Relaxed structures from a DFT study of interstitial H in a stack of amorphous SiO2 between Ru(0001) electrodes with 1.1 more O per nm²

They can include metastable forms and reference structures, such as a clean host or a free molecule. Learned potentials proposed many of the starting structures, and made any amorphous part.

A periodic cell (HO74Ru75Si36), relaxed in r2SCAN:
186
Lattice="9.7515 0 0 0.3751 9.7442 0 0.5397 -0.2174 29.5115" pbc="T T T"
Ru 9.445 0.491 0.042
Ru 7.558 2.502 0.028
Ru 3.082 3.81 0.013
Ru 5.704 4.44 0.031
Ru 1.241 5.746 0.03
Ru 3.777 6.332 0.004
Ru 6.456 6.999 0.043
Ru 4.58 8.918 0.036
Ru 9.082 7.687 0.051
Ru 1.942 8.365 0.078
Ru 7.206 9.603 0.053
Ru 3.812 0.753 2.05
Ru 6.438 1.409 2.047
Ru 1.938 2.707 2.038
Ru 1.186 0.116 2.089
Ru 9.074 2.046 2.08
Ru 4.564 3.344 2.05
Ru 7.189 3.999 2.069
Ru 9.818 4.64 2.075
Ru 2.697 5.291 2.097
Ru 5.322 5.947 2.062
Ru 7.934 6.598 2.075
Ru 0.784 7.224 2.113
Ru 3.458 7.885 2.1
Ru 6.079 8.541 2.092
Ru 8.706 9.193 2.091
Ru 9.449 0.545 4.226
Ru 2.337 1.197 4.213
Ru 4.958 1.833 4.21
Ru 7.572 2.482 4.23
Ru 0.454 3.135 4.233
Ru 3.077 3.775 4.22
Ru 5.703 4.432 4.222
Ru 8.333 5.08 4.218
Ru 1.198 5.72 4.222
Ru 3.839 6.381 4.223
Ru 6.451 7.024 4.235
Ru 9.079 7.681 4.239
Ru 1.949 8.329 4.219
Ru 4.58 8.988 4.218
Ru 7.197 9.637 4.226
Ru 1.209 0.099 6.351
Ru 3.823 0.755 6.369
Ru 6.443 1.4 6.39
Ru 9.08 2.053 6.365
Ru 1.953 2.7 6.359
Ru 4.579 3.347 6.377
Ru 7.197 4.004 6.365
Ru 9.826 4.653 6.372
Ru 2.703 5.301 6.378
Ru 5.317 5.944 6.372
Ru 7.959 6.578 6.357
Ru 0.845 7.246 6.354
Ru 3.448 7.902 6.365
Ru 6.067 8.549 6.371
Ru 8.709 9.198 6.35
Ru 9.47 0.557 8.429
Ru 2.346 1.191 8.424
Ru 4.948 1.853 8.423
Ru 7.56 2.472 8.439
Ru 0.479 3.135 8.44
Ru 3.07 3.785 8.419
Ru 5.677 4.401 8.422
Ru 8.312 5.063 8.441
Ru 1.249 5.732 8.419
Ru 3.813 6.391 8.42
Ru 6.484 7.075 8.422
Ru 9.061 7.724 8.397
Ru 1.961 8.348 8.418
Ru 4.536 8.979 8.423
Ru 7.201 9.637 8.419
H 9.096 2.018 9.525
O 7.799 7.82 10.074
O 8.094 5.189 10.412
Si 8.084 6.612 11.159
O 9.543 6.858 11.863
O 6.861 6.684 12.221
O 5.512 8.936 12.625
O 2.689 0.571 12.865
O 4.297 6.543 12.995
Si 5.698 7.365 13.084
O 1.827 5.638 13.152
Si 0.708 6.835 13.184
O 1.522 8.217 13.382
Si 4.203 0.228 13.452
O 4.955 1.598 13.887
Si 3.302 5.596 13.864
O 4.039 4.148 14
Si 2.387 9.369 14.06
O 9.418 6.783 14.427
O 6.18 7.319 14.614
O 0.416 2.738 14.731
O 7.966 4.46 14.749
O 3.899 9.037 14.655
Si 4.377 2.801 14.843
O 1.19 0.372 15.237
O 2.986 2.272 15.439
O 2.978 6.155 15.358
Si 8.69 5.81 15.456
Si 9.038 3.528 15.562
Si 1.459 1.911 15.679
O 5.396 3.024 16.087
O 9.768 4.864 16.234
Si 6.276 7.248 16.207
O 7.72 6.569 16.482
O 8.496 2.536 16.75
Si 3.457 6.542 16.837
O 6.277 8.738 16.809
O 5.084 6.365 16.871
O 1.193 2.315 17.238
O 3.127 8.09 17.204
Si 5.627 2.738 17.675
O 6.302 1.289 17.968
Si 9.541 2.594 18.035
O 2.686 5.686 17.994
Si 6.203 9.52 18.215
O 4.182 2.83 18.404
O 6.581 3.835 18.354
O 9.197 4.024 18.738
Si 3.406 8.658 18.698
O 4.311 -0.126 18.75
O 2.139 9.525 19.122
O 9.582 1.519 19.248
Si 7.721 4.451 19.299
O 7.399 6.03 19.316
O 7.05 8.705 19.313
Si 2.818 5.99 19.605
O 3.703 7.367 19.663
Si 3.639 3.068 19.901
Si 1.193 1.006 19.992
O 2.255 2.24 20.109
Si 7.55 7.416 20.128
O 3.437 4.644 20.216
O 9.117 7.629 20.384
O 1.543 6.335 20.521
O 7.705 3.851 20.807
O 4.8 2.658 20.969
O 0.835 0.381 21.422
Si 10.057 6.829 21.418
O 6.79 7.23 21.554
O 9.371 5.503 22.049
Si 8.485 4.155 22.183
O 3.601 1.031 22.479
Si 4.665 2.25 22.516
O 10.277 7.879 22.633
O 9.405 2.907 22.686
Si 1.284 9.307 22.805
Si 6.702 7.87 23.033
O 7.758 9.131 23.089
O 5.995 1.628 23.183
O 5.227 8.492 23.227
O 7.344 4.352 23.301
O 2.705 8.724 23.293
O 4.15 3.495 23.426
Si 4.051 9.535 23.513
O 0.545 0.701 23.918
Si 6.948 0.64 24.035
Si 9.515 2.112 24.108
O 6.942 6.758 24.19
O 8.066 1.621 24.628
Si 7.062 5.199 24.639
Si 4.2 4.123 24.92
O 3.788 0.517 24.956
O 3.254 5.408 25.087
O 10.111 3.124 25.232
O 6.281 -0.163 25.259
O 5.702 4.597 25.285
O 8.235 4.975 25.717
O 3.63 2.985 25.964
Si 9.635 4.338 26.241
O 0.936 5.578 26.207
Si 3.813 1.428 26.277
O 2.711 7.674 26.31
Si 2.478 6.048 26.366
Si 5.961 -0.196 26.828
O 5.265 1.303 27.074
O 2.721 0.611 27.198
O 5.046 8.564 27.227
Si 3.335 8.665 27.47
O 7.684 9.211 27.577
O 9.478 3.743 27.747
O 3.049 5.464 27.785
Ru 2.814 0.973 29.507
Ru 5.46 1.645 29.487
Ru 0.935 2.943 29.504
Ru 8.866 4.84 29.502

A periodic cell (HO74Ru75Si36), relaxed in r2SCAN:
186
Lattice="9.7515 0 0 0.3751 9.7442 0 0.5397 -0.2174 29.5115" pbc="T T T"
Ru 9.444 0.495 0.045
Ru 7.555 2.505 0.028
Ru 3.08 3.813 0.015
Ru 5.7 4.445 0.032
Ru 1.24 5.751 0.03
Ru 3.775 6.333 0.003
Ru 6.455 7.004 0.043
Ru 4.578 8.922 0.039
Ru 9.08 7.691 0.05
Ru 1.941 8.367 0.077
Ru 7.203 9.608 0.054
Ru 1.936 2.709 2.038
Ru 1.185 0.12 2.088
Ru 3.81 0.759 2.054
Ru 6.435 1.412 2.051
Ru 9.07 2.051 2.077
Ru 4.562 3.346 2.052
Ru 7.187 4.003 2.07
Ru 9.816 4.646 2.075
Ru 2.694 5.295 2.095
Ru 5.32 5.952 2.062
Ru 7.932 6.602 2.076
Ru 0.781 7.229 2.112
Ru 3.456 7.888 2.102
Ru 6.079 8.546 2.094
Ru 8.701 9.196 2.092
Ru 9.446 0.551 4.221
Ru 2.337 1.201 4.215
Ru 4.954 1.838 4.219
Ru 7.571 2.488 4.232
Ru 0.45 3.137 4.228
Ru 3.076 3.781 4.22
Ru 5.699 4.436 4.221
Ru 8.329 5.084 4.218
Ru 1.2 5.727 4.221
Ru 3.834 6.383 4.222
Ru 6.449 7.03 4.237
Ru 9.078 7.684 4.24
Ru 1.946 8.332 4.219
Ru 4.578 8.993 4.218
Ru 7.196 9.64 4.234
Ru 1.199 0.107 6.362
Ru 3.818 0.751 6.363
Ru 6.448 1.406 6.394
Ru 9.081 2.056 6.362
Ru 1.945 2.706 6.365
Ru 4.572 3.356 6.377
Ru 7.196 4.009 6.359
Ru 9.821 4.652 6.37
Ru 2.7 5.304 6.381
Ru 5.314 5.947 6.372
Ru 7.957 6.582 6.355
Ru 0.841 7.254 6.356
Ru 3.448 7.908 6.369
Ru 6.06 8.549 6.365
Ru 8.711 9.206 6.355
Ru 9.486 0.563 8.413
Ru 2.329 1.206 8.424
Ru 4.939 1.854 8.445
Ru 7.563 2.476 8.439
Ru 0.477 3.127 8.417
Ru 3.065 3.786 8.419
Ru 5.667 4.429 8.419
Ru 8.311 5.055 8.44
Ru 1.246 5.741 8.418
Ru 3.811 6.391 8.426
Ru 6.484 7.08 8.418
Ru 9.055 7.724 8.396
Ru 1.958 8.348 8.424
Ru 4.526 8.973 8.425
Ru 7.207 9.652 8.45
H 6.435 1.425 9.547
O 7.797 7.799 10.076
O 8.1 5.168 10.412
Si 8.086 6.591 11.16
O 9.542 6.84 11.866
O 6.861 6.664 12.22
O 5.519 8.924 12.626
O 2.695 0.56 12.86
O 4.299 6.534 12.995
Si 5.702 7.352 13.084
O 1.829 5.628 13.155
Si 0.71 6.826 13.185
O 1.524 8.21 13.374
Si 4.208 0.217 13.451
O 4.959 1.587 13.888
Si 3.305 5.586 13.865
O 4.041 4.138 13.999
Si 2.39 9.36 14.055
O 9.423 6.781 14.431
O 6.186 7.307 14.614
O 0.416 2.732 14.728
O 7.969 4.458 14.748
O 3.901 9.026 14.653
Si 4.379 2.792 14.842
O 1.19 0.364 15.229
O 2.987 2.263 15.437
O 2.983 6.147 15.358
Si 8.694 5.806 15.459
Si 9.04 3.523 15.561
Si 1.459 1.902 15.675
O 5.396 3.018 16.087
O 9.772 4.858 16.234
Si 6.28 7.242 16.207
O 7.724 6.565 16.485
O 8.497 2.532 16.749
Si 3.46 6.537 16.837
O 6.279 8.734 16.804
O 5.087 6.361 16.873
O 1.193 2.305 17.234
O 3.128 8.085 17.203
Si 5.629 2.735 17.674
O 6.304 1.286 17.967
Si 9.542 2.588 18.033
O 2.687 5.682 17.994
Si 6.205 9.516 18.211
O 4.185 2.827 18.404
O 6.584 3.832 18.352
O 4.312 -0.13 18.746
O 9.199 4.019 18.737
Si 3.408 8.655 18.696
O 2.141 9.522 19.121
O 9.583 1.514 19.247
Si 7.724 4.447 19.298
O 7.404 6.027 19.317
O 7.052 8.7 19.309
Si 2.819 5.988 19.605
O 3.705 7.364 19.662
Si 3.641 3.066 19.901
Si 1.195 1.003 19.991
O 2.256 2.238 20.107
Si 7.552 7.414 20.127
O 3.437 4.641 20.217
O 9.118 7.63 20.384
O 1.544 6.334 20.521
O 7.707 3.849 20.807
O 4.801 2.658 20.969
O 0.838 0.379 21.421
Si 10.059 6.829 21.419
O 6.79 7.232 21.552
O 9.371 5.504 22.049
Si 8.486 4.155 22.183
O 3.602 1.03 22.477
Si 4.665 2.251 22.517
O 10.279 7.879 22.634
O 9.407 2.909 22.686
Si 1.286 9.307 22.806
Si 6.703 7.872 23.032
O 7.759 9.133 23.088
O 5.996 1.63 23.183
O 5.228 8.493 23.229
O 7.345 4.353 23.3
O 2.706 8.725 23.296
O 4.149 3.494 23.427
Si 4.053 9.536 23.513
O 0.546 0.702 23.918
Si 6.949 0.642 24.035
Si 9.517 2.114 24.109
O 6.945 6.759 24.188
O 8.067 1.623 24.628
Si 7.061 5.2 24.638
Si 4.198 4.125 24.92
O 3.791 0.522 24.955
O 3.251 5.408 25.085
O 10.112 3.126 25.232
O 6.282 -0.16 25.26
O 5.7 4.601 25.284
O 8.233 4.974 25.717
O 3.631 2.988 25.966
Si 9.635 4.341 26.241
O 0.933 5.583 26.205
Si 3.814 1.431 26.278
O 2.71 7.677 26.307
Si 2.476 6.051 26.364
Si 5.962 -0.194 26.829
O 5.265 1.304 27.076
O 2.722 0.612 27.197
O 5.047 8.566 27.225
Si 3.336 8.665 27.468
O 7.684 9.214 27.578
O 9.478 3.747 27.748
O 3.045 5.467 27.783
Ru 2.811 0.977 29.507
Ru 5.458 1.646 29.486
Ru 0.933 2.944 29.506
Ru 8.864 4.841 29.503

A periodic cell (HO74Ru75Si36), relaxed in HSE06:
186
Lattice="9.7515 0 0 0.3751 9.7442 0 0.5397 -0.2174 29.5115" pbc="T T T"
Ru 2.274 1.192 0.03
Ru 4.909 1.888 0.007
Ru 0.375 3.21 0.036
Ru 8.318 5.057 0.036
Ru 9.447 0.501 0.083
Ru 7.556 2.553 0.07
Ru 3.072 3.863 0.051
Ru 5.702 4.464 0.068
Ru 1.254 5.756 0.079
Ru 3.736 6.358 0.051
Ru 6.471 7.05 0.073
Ru 9.055 7.741 0.084
Ru 1.942 8.395 0.128
Ru 4.57 8.947 0.07
Ru 7.196 9.624 0.103
Ru 1.932 2.734 2.038
Ru 1.185 0.151 2.101
Ru 3.804 0.791 2.055
Ru 6.428 1.443 2.056
Ru 9.067 2.081 2.089
Ru 4.565 3.377 2.054
Ru 7.178 4.035 2.076
Ru 9.811 4.674 2.089
Ru 2.686 5.325 2.111
Ru 5.32 5.984 2.062
Ru 7.932 6.625 2.077
Ru 0.776 7.254 2.116
Ru 3.454 7.915 2.121
Ru 6.075 8.573 2.105
Ru 8.694 9.232 2.098
Ru 9.439 0.586 4.202
Ru 2.334 1.241 4.195
Ru 4.951 1.878 4.195
Ru 7.566 2.522 4.215
Ru 0.453 3.172 4.213
Ru 3.074 3.808 4.189
Ru 5.692 4.469 4.196
Ru 8.334 5.116 4.198
Ru 1.189 5.76 4.215
Ru 3.839 6.417 4.204
Ru 6.449 7.057 4.213
Ru 9.078 7.719 4.217
Ru 1.939 8.357 4.192
Ru 4.578 9.037 4.193
Ru 7.195 9.672 4.209
Ru 1.206 0.137 6.296
Ru 3.82 0.785 6.319
Ru 6.439 1.437 6.346
Ru 9.076 2.091 6.328
Ru 1.945 2.735 6.319
Ru 4.569 3.39 6.339
Ru 7.181 4.052 6.312
Ru 9.812 4.682 6.325
Ru 2.702 5.334 6.335
Ru 5.317 5.982 6.317
Ru 7.954 6.613 6.305
Ru 0.835 7.295 6.313
Ru 3.442 7.944 6.321
Ru 6.049 8.579 6.307
Ru 8.712 9.238 6.308
Ru 9.458 0.625 8.343
Ru 2.317 1.25 8.348
Ru 4.936 1.93 8.343
Ru 0.504 3.146 8.345
Ru 3.042 3.793 8.33
Ru 1.267 5.786 8.345
Ru 3.765 6.455 8.339
Ru 6.518 7.127 8.349
Ru 9.011 7.723 8.32
Ru 1.999 8.352 8.344
Ru 4.514 8.994 8.345
Ru 7.218 9.673 8.338
Ru 7.523 2.497 8.351
Ru 5.694 4.419 8.351
Ru 8.291 5.099 8.359
H 7.965 1.068 9.436
O 7.812 7.759 10.013
O 8.079 5.137 10.329
Si 8.082 6.549 11.095
O 9.537 6.771 11.824
O 6.863 6.654 12.165
O 5.498 8.897 12.603
O 2.683 0.527 12.83
O 4.326 6.484 12.991
O 1.849 5.607 13.128
Si 0.706 6.781 13.142
Si 5.714 7.327 13.051
O 1.493 8.181 13.326
Si 4.188 0.182 13.435
O 4.935 1.546 13.896
Si 3.314 5.554 13.857
O 4.036 4.102 14.011
Si 2.362 9.326 14.012
O 9.431 6.714 14.393
O 6.213 7.309 14.576
O 3.866 8.985 14.617
O 0.38 2.688 14.717
O 7.954 4.416 14.747
Si 4.358 2.751 14.851
O 1.166 0.327 15.187
O 2.983 6.12 15.345
O 2.955 2.226 15.416
Si 8.692 5.764 15.433
Si 9.018 3.481 15.561
Si 1.431 1.858 15.651
O 5.36 2.968 16.111
O 9.754 4.814 16.224
Si 6.296 7.236 16.169
O 7.729 6.542 16.449
O 8.482 2.494 16.752
O 5.093 6.372 16.831
Si 3.466 6.52 16.819
O 6.312 8.722 16.778
O 1.17 2.254 17.21
O 3.108 8.056 17.2
Si 5.626 2.697 17.696
O 6.31 1.252 17.977
Si 9.536 2.547 18.027
O 2.719 5.651 17.981
Si 6.218 9.478 18.195
O 6.582 3.794 18.377
O 4.199 2.787 18.45
O 9.19 3.974 18.733
Si 3.41 8.624 18.688
O 4.698 9.566 18.714
O 2.162 9.5 19.139
O 9.599 1.482 19.246
Si 7.728 4.407 19.318
O 7.051 8.652 19.292
O 7.404 5.985 19.356
Si 2.823 5.963 19.59
O 3.708 7.335 19.651
Si 3.642 3.045 19.936
Si 1.208 0.981 20
O 2.259 2.218 20.122
Si 7.545 7.386 20.143
O 3.429 4.622 20.222
O 9.108 7.609 20.397
O 1.538 6.319 20.486
O 7.74 3.817 20.829
O 4.782 2.647 21.027
O 0.861 0.371 21.437
Si 10.073 6.815 21.41
O 6.78 7.254 21.571
O 9.398 5.49 22.05
Si 8.511 4.149 22.204
O 3.584 1.044 22.565
Si 4.658 2.251 22.577
O 10.311 7.868 22.617
O 9.425 2.914 22.735
Si 1.296 9.302 22.822
Si 6.693 7.874 23.058
O 7.749 9.127 23.145
O 5.98 1.615 23.242
O 7.369 4.367 23.314
O 5.225 8.503 23.273
O 2.704 8.731 23.354
O 4.163 3.506 23.477
Si 4.05 9.539 23.583
O 0.527 0.689 23.93
Si 6.94 0.632 24.092
Si 9.515 2.104 24.147
O 6.937 6.755 24.204
O 8.064 1.618 24.659
Si 7.084 5.203 24.656
O 3.798 0.498 25.036
Si 4.231 4.119 24.973
O 3.292 5.403 25.164
O 6.288 -0.154 25.334
O 10.103 3.101 25.288
O 5.738 4.589 25.315
O 8.266 4.992 25.728
O 3.675 2.974 26.012
Si 3.837 1.421 26.348
Si 9.642 4.333 26.284
O 0.966 5.552 26.257
Si 2.499 6.041 26.43
O 2.733 7.665 26.373
Si 5.978 -0.198 26.907
O 5.284 1.301 27.157
O 2.738 0.62 27.274
O 5.055 8.575 27.315
Si 3.336 8.663 27.536
O 7.699 9.178 27.64
O 9.456 3.76 27.796
O 3.061 5.463 27.855

A periodic cell (HO74Ru75Si36), relaxed in HSE06:
186
Lattice="9.7515 0 0 0.3751 9.7442 0 0.5397 -0.2174 29.5115" pbc="T T T"
Ru 2.231 1.144 0.102
Ru 4.866 1.831 0.085
Ru 0.325 3.151 0.115
Ru 3.032 3.81 0.144
Ru 8.268 5.002 0.099
Ru 3.695 6.299 0.137
Ru 4.538 8.905 0.147
Ru 9.406 0.451 0.166
Ru 7.501 2.491 0.156
Ru 5.659 4.421 0.16
Ru 1.213 5.706 0.152
Ru 6.425 6.984 0.166
Ru 9.009 7.686 0.167
Ru 1.913 8.351 0.191
Ru 7.15 9.58 0.182
Ru 3.753 0.732 2.146
Ru 6.38 1.383 2.143
Ru 1.882 2.676 2.12
Ru 4.517 3.321 2.148
Ru 1.144 0.096 2.177
Ru 9.017 2.025 2.172
Ru 7.137 3.981 2.159
Ru 9.759 4.624 2.169
Ru 2.635 5.267 2.196
Ru 5.27 5.925 2.16
Ru 7.887 6.561 2.166
Ru 0.736 7.205 2.192
Ru 3.407 7.867 2.197
Ru 6.028 8.522 2.19
Ru 8.642 9.178 2.184
Ru 9.393 0.526 4.285
Ru 2.289 1.182 4.299
Ru 4.904 1.814 4.284
Ru 7.505 2.448 4.313
Ru 0.406 3.117 4.295
Ru 3.031 3.738 4.298
Ru 5.635 4.403 4.302
Ru 8.275 5.051 4.291
Ru 1.132 5.708 4.289
Ru 3.788 6.358 4.288
Ru 6.393 7.001 4.296
Ru 9.033 7.658 4.296
Ru 1.897 8.302 4.284
Ru 4.518 8.979 4.296
Ru 7.134 9.63 4.309
Ru 1.145 0.07 6.41
Ru 9.019 2.034 6.423
Ru 1.883 2.682 6.405
Ru 7.138 3.974 6.411
Ru 9.762 4.616 6.409
Ru 2.637 5.266 6.429
Ru 5.25 5.918 6.421
Ru 7.905 6.547 6.381
Ru 0.786 7.223 6.387
Ru 3.389 7.877 6.42
Ru 6.002 8.522 6.393
Ru 8.647 9.183 6.393
Ru 3.787 0.742 6.461
Ru 6.364 1.391 6.482
Ru 4.522 3.297 6.481
Ru 9.384 0.545 8.407
Ru 2.233 1.107 8.448
Ru 0.38 3.114 8.439
Ru 1.189 5.675 8.439
Ru 3.706 6.325 8.427
Ru 6.451 7.037 8.397
Ru 8.958 7.688 8.384
Ru 1.927 8.315 8.432
Ru 7.217 9.602 8.445
Ru 7.569 2.429 8.455
Ru 2.996 3.827 8.451
Ru 5.621 4.445 8.463
Ru 8.226 5.04 8.458
Ru 4.424 8.957 8.459
Ru 4.843 1.752 8.592
O 7.723 7.89 10.036
O 7.681 5.267 10.37
O 4.58 1.411 10.64
Si 7.945 6.668 11.129
O 9.488 6.717 11.666
Si 4.329 0.892 12.142
O 6.873 6.941 12.307
O 5.392 9.154 12.334
O 2.735 0.665 12.45
H 9.998 0.88 12.544
O 4.287 6.747 12.881
Si 0.742 6.902 12.919
O 1.515 8.313 12.876
O 1.884 5.732 12.973
Si 5.605 7.693 12.974
Si 1.368 0.149 13.144
O 4.885 1.907 13.342
Si 3.326 5.767 13.749
O 4.103 4.357 13.962
O 9.521 6.888 14.218
O 0.55 2.813 14.549
O 8.12 4.481 14.455
O 5.912 7.846 14.541
Si 4.455 2.883 14.578
O 1.416 0.419 14.772
O 3.103 2.333 15.236
Si 8.751 5.865 15.17
O 2.937 6.368 15.213
Si 1.592 1.898 15.418
Si 9.154 3.589 15.361
O 5.486 2.935 15.876
O 9.788 4.96 16.049
Si 6.25 7.373 16.027
O 7.662 6.609 16.062
O 8.602 2.588 16.536
O 5.097 6.406 16.646
Si 3.483 6.667 16.688
O 6.383 8.726 16.859
O 1.267 2.204 16.997
O 3.292 8.23 17.096
Si 5.738 2.747 17.491
Si 9.648 2.58 17.825
O 6.425 1.316 17.866
O 2.71 5.823 17.854
O 6.696 3.856 18.18
Si 6.318 9.567 18.211
O 4.334 2.843 18.307
O 9.291 4.006 18.555
Si 3.538 8.717 18.625
O 4.427 -0.055 18.75
O 9.704 1.534 19.068
O 2.246 9.523 19.085
Si 7.831 4.46 19.152
O 7.47 6.043 19.226
O 7.15 8.761 19.327
Si 2.908 6.042 19.471
O 3.828 7.391 19.538
Si 3.749 3.091 19.79
Si 1.286 1.045 19.879
O 2.356 2.271 19.96
O 3.533 4.677 20.027
Si 7.628 7.42 20.07
O 9.205 7.595 20.267
O 1.673 6.377 20.449
O 7.865 3.892 20.684
O 4.815 2.695 20.966
O 0.913 0.487 21.338
Si 10.164 6.856 21.323
O 6.89 7.273 21.519
O 9.495 5.535 21.982
Si 8.57 4.212 22.102
O 3.606 1.089 22.533
Si 4.673 2.299 22.521
O 10.337 7.958 22.497
O 9.449 2.978 22.696
Si 1.332 9.386 22.712
Si 6.73 7.898 23.002
O 7.761 9.165 23.141
O 5.974 1.652 23.236
O 7.398 4.44 23.188
O 5.256 8.533 23.201
O 2.724 8.782 23.263
O 4.155 3.55 23.424
Si 4.077 9.566 23.53
O 0.545 0.744 23.842
Si 6.943 0.667 24.085
Si 9.529 2.15 24.098
O 6.945 6.779 24.157
O 8.08 1.66 24.614
Si 7.11 5.215 24.57
Si 4.251 4.112 24.941
O 3.805 0.459 25.021
O 5.774 4.571 25.228
O 3.324 5.388 25.229
O 10.112 3.108 25.282
O 6.321 -0.11 25.36
O 8.284 4.993 25.654
O 3.703 2.942 25.96
Si 3.832 1.392 26.331
Si 9.631 4.33 26.284
O 0.972 5.539 26.286
Si 2.507 6.006 26.489
O 2.747 7.63 26.453
Si 5.983 -0.183 26.931
O 5.256 1.295 27.19
O 2.741 0.596 27.282
O 5.074 8.567 27.363
Si 3.355 8.655 27.586
O 7.69 9.232 27.711
O 9.415 3.785 27.808
O 3.029 5.417 27.931
